Relaxed structures: I4/mmm CaO2(001) on P42/nmc ZrO2(001)

5 cells of CaO2(001) on 4 of ZrO2(001), with [2-10] along [100]; the film is strained by −1.7% and −1.7% in the plane and +1.9% along its normal. The learned potential PET-MAD placed the film on the substrate, for up to three pairs of terminations. DFT then relaxed up to 6 Å on each side of the interface, with the rest of the substrate held and the rest of the film rigid, and the same atoms of each slab alone.

The interface (30 Ca, 116 O and 28 Zr atoms), relaxed in r2SCAN+rVV10:
174
Lattice="7.1917 0 0 0 7.1917 0 0 0 51.2" pbc="T T F"
O 1.779 0.008 6.549
O 5.375 0.008 6.549
O 1.779 3.603 6.549
O 5.375 3.603 6.549
Zr 1.781 1.804 7.496
Zr 5.377 1.804 7.496
Zr 1.781 5.4 7.496
Zr 5.377 5.4 7.496
O 3.58 1.808 8.434
O 7.176 1.808 8.434
O 3.58 5.404 8.434
O 7.176 5.404 8.434
O 1.781 0.009 9.166
O 5.377 0.009 9.166
O 1.781 3.605 9.166
O 5.377 3.605 9.166
Zr 3.577 0.001 10.136
Zr 7.173 0.001 10.136
Zr 3.577 3.597 10.136
Zr 7.173 3.597 10.136
O 3.589 1.799 11.141
O 7.185 1.799 11.141
O 3.589 5.395 11.141
O 7.185 5.395 11.141
O 1.796 0 11.746
O 5.392 0 11.746
O 1.796 3.596 11.746
O 5.392 3.596 11.746
Zr 1.798 1.798 12.756
Zr 5.394 1.798 12.756
Zr 1.798 5.394 12.756
Zr 5.394 5.394 12.756
O 0 1.798 13.797
O 3.596 1.798 13.797
O 0 5.394 13.797
O 3.596 5.394 13.797
O 1.798 0 14.315
O 5.394 0 14.315
O 1.798 3.596 14.315
O 5.394 3.596 14.315
Zr 0 0 15.356
Zr 3.596 0 15.356
Zr 0 3.596 15.356
Zr 3.596 3.596 15.356
O 0 1.798 16.397
O 3.596 1.798 16.397
O 0 5.394 16.397
O 3.596 5.394 16.397
O 1.798 0 16.916
O 5.394 0 16.916
O 1.798 3.596 16.916
O 5.394 3.596 16.916
Zr 1.798 1.798 17.957
Zr 5.394 1.798 17.957
Zr 1.798 5.394 17.957
Zr 5.394 5.394 17.957
O 0.01 1.932 18.91
O 3.577 1.589 18.984
O 7.189 5.209 18.973
O 3.613 5.469 18.967
O 5.473 7.152 19.448
O 1.913 3.551 19.557
O 1.692 7.08 19.633
O 5.261 3.456 19.702
Zr 0.063 3.518 20.452
Zr 3.663 7.091 20.45
Zr 7.108 7.022 20.663
Zr 3.543 3.457 20.802
O 7.025 1.756 21.421
O 6.592 5.181 21.453
O 3.294 1.595 21.613
O 3.324 5.346 21.62
O 5.21 7.158 22.057
O 1.473 3.595 22.282
O 1.22 7.019 22.464
O 4.705 3.446 22.846
Zr 0.874 1.717 23.21
Zr 5.418 5.349 23.177
Zr 4.416 1.391 23.443
Zr 1.938 5.333 23.368
O 0.006 5.193 24.089
O 3.788 6.395 24.053
O 6.353 1.326 24.166
O 2.563 1.747 24.215
O 2.399 4.309 25.233
O 1.391 0.055 25.896
O 4.48 1.695 25.982
O 7.099 2.915 26.089
O 5.709 5.762 26.067
Ca 3.585 6.651 26.429
Ca 2.16 2.235 26.469
Ca 0.629 5.102 26.508
Ca 6.48 0.779 26.623
O 2.932 4.464 26.609
Ca 5.117 3.669 27.083
O 4.16 1.529 27.436
O 1.397 7.17 27.395
O 5.499 5.925 27.54
O 0.19 3.05 27.554
O 6.461 0.813 29.339
O 2.213 2.268 29.343
O 0.747 5.088 29.341
O 3.594 6.486 29.344
O 4.976 3.666 29.36
Ca 1.45 0.077 29.936
Ca 0.027 2.941 30.05
Ca 4.311 1.484 30.117
Ca 5.768 5.839 30.05
Ca 2.861 4.398 30.314
O 6.474 0.793 30.843
O 2.159 2.232 30.843
O 5.036 3.67 30.843
O 0.721 5.108 30.843
O 3.598 6.547 30.843
O 1.441 0.074 32.711
O 4.318 1.512 32.711
O 0.003 2.951 32.711
O 2.879 4.389 32.711
O 5.756 5.827 32.711
Ca 6.476 0.794 33.466
Ca 2.161 2.232 33.466
Ca 5.037 3.67 33.466
Ca 0.722 5.109 33.466
Ca 3.599 6.547 33.466
O 1.44 0.074 34.221
O 4.317 1.513 34.221
O 0.002 2.951 34.221
O 2.878 4.389 34.221
O 5.755 5.828 34.221
O 6.475 0.793 36.09
O 2.16 2.232 36.09
O 5.037 3.67 36.09
O 0.722 5.108 36.09
O 3.599 6.547 36.09
Ca 1.441 0.074 36.845
Ca 4.318 1.513 36.845
Ca 0.003 2.951 36.845
Ca 2.88 4.389 36.845
Ca 5.756 5.828 36.845
O 6.474 0.793 37.6
O 2.159 2.232 37.6
O 5.036 3.67 37.6
O 0.721 5.108 37.6
O 3.598 6.547 37.6
O 1.441 0.074 39.469
O 4.318 1.512 39.469
O 0.003 2.951 39.469
O 2.879 4.389 39.469
O 5.756 5.827 39.469
Ca 6.471 0.795 40.207
Ca 2.156 2.233 40.207
Ca 5.032 3.671 40.207
Ca 0.717 5.11 40.207
Ca 3.594 6.548 40.207
O 1.434 0.078 40.972
O 4.311 1.517 40.972
O 7.187 2.955 40.972
O 2.872 4.393 40.972
O 5.749 5.832 40.972
O 6.478 0.786 42.874
O 2.163 2.224 42.874
O 5.04 3.662 42.874
O 0.725 5.101 42.874
O 3.601 6.539 42.874
Ca 1.444 0.067 43.566
Ca 4.321 1.505 43.566
Ca 0.006 2.943 43.566
Ca 2.882 4.382 43.566
Ca 5.759 5.82 43.566
O 6.477 0.784 44.386
O 2.162 2.222 44.386
O 5.038 3.661 44.386
O 0.724 5.099 44.386
O 3.6 6.537 44.386

The strained slab of I4/mmm CaO2(001) alone (30 Ca and 60 O atoms), relaxed in r2SCAN+rVV10:
90
Lattice="7.1917 0 0 0 7.1917 0 0 0 32" pbc="T T F"
O 4.304 1.384 6.799
O 7.181 2.822 6.799
O 2.866 4.26 6.798
O 5.742 5.699 6.798
O 1.427 7.137 6.798
Ca 6.462 0.664 7.603
Ca 2.147 2.102 7.604
Ca 5.023 3.541 7.604
Ca 0.708 4.979 7.603
Ca 3.585 6.417 7.603
O 4.304 1.383 8.306
O 7.181 2.821 8.307
O 2.866 4.26 8.306
O 5.743 5.698 8.306
O 1.428 7.136 8.306
O 6.459 0.671 10.191
O 2.144 2.109 10.191
O 5.021 3.548 10.191
O 0.706 4.986 10.191
O 3.582 6.424 10.191
Ca 4.302 1.389 10.925
Ca 7.179 2.827 10.925
Ca 2.864 4.265 10.926
Ca 5.741 5.704 10.926
Ca 1.426 7.142 10.927
O 6.461 0.668 11.687
O 2.146 2.106 11.687
O 5.022 3.544 11.687
O 0.708 4.983 11.687
O 3.584 6.421 11.687
O 4.304 1.387 13.556
O 7.181 2.825 13.556
O 2.866 4.263 13.556
O 5.743 5.702 13.556
O 1.428 7.14 13.556
Ca 6.462 0.668 14.31
Ca 2.147 2.106 14.31
Ca 5.024 3.545 14.31
Ca 0.709 4.983 14.31
Ca 3.585 6.421 14.31
O 4.303 1.387 15.066
O 7.18 2.825 15.066
O 2.865 4.264 15.066
O 5.742 5.702 15.066
O 1.427 7.14 15.066
O 6.462 0.668 16.934
O 2.147 2.106 16.934
O 5.023 3.544 16.934
O 0.708 4.983 16.934
O 3.585 6.421 16.934
Ca 4.305 1.387 17.689
Ca 7.181 2.825 17.689
Ca 2.866 4.264 17.689
Ca 5.743 5.702 17.689
Ca 1.428 7.141 17.689
O 6.461 0.668 18.444
O 2.146 2.106 18.444
O 5.022 3.544 18.444
O 0.708 4.983 18.444
O 3.584 6.421 18.444
O 4.304 1.387 20.313
O 7.181 2.825 20.313
O 2.866 4.263 20.313
O 5.743 5.702 20.313
O 1.428 7.14 20.313
Ca 6.457 0.669 21.051
Ca 2.142 2.107 21.051
Ca 5.019 3.546 21.051
Ca 0.704 4.984 21.051
Ca 3.581 6.422 21.051
O 4.297 1.391 21.816
O 7.174 2.829 21.816
O 2.859 4.268 21.816
O 5.735 5.706 21.816
O 1.42 7.144 21.816
O 6.464 0.66 23.718
O 2.149 2.099 23.718
O 5.026 3.537 23.718
O 0.711 4.975 23.718
O 3.588 6.414 23.718
Ca 4.307 1.379 24.41
Ca 7.184 2.818 24.41
Ca 2.869 4.256 24.41
Ca 5.745 5.694 24.41
Ca 1.43 7.133 24.41
O 6.463 0.658 25.231
O 2.148 2.097 25.231
O 5.025 3.535 25.231
O 0.71 4.973 25.231
O 3.587 6.412 25.231
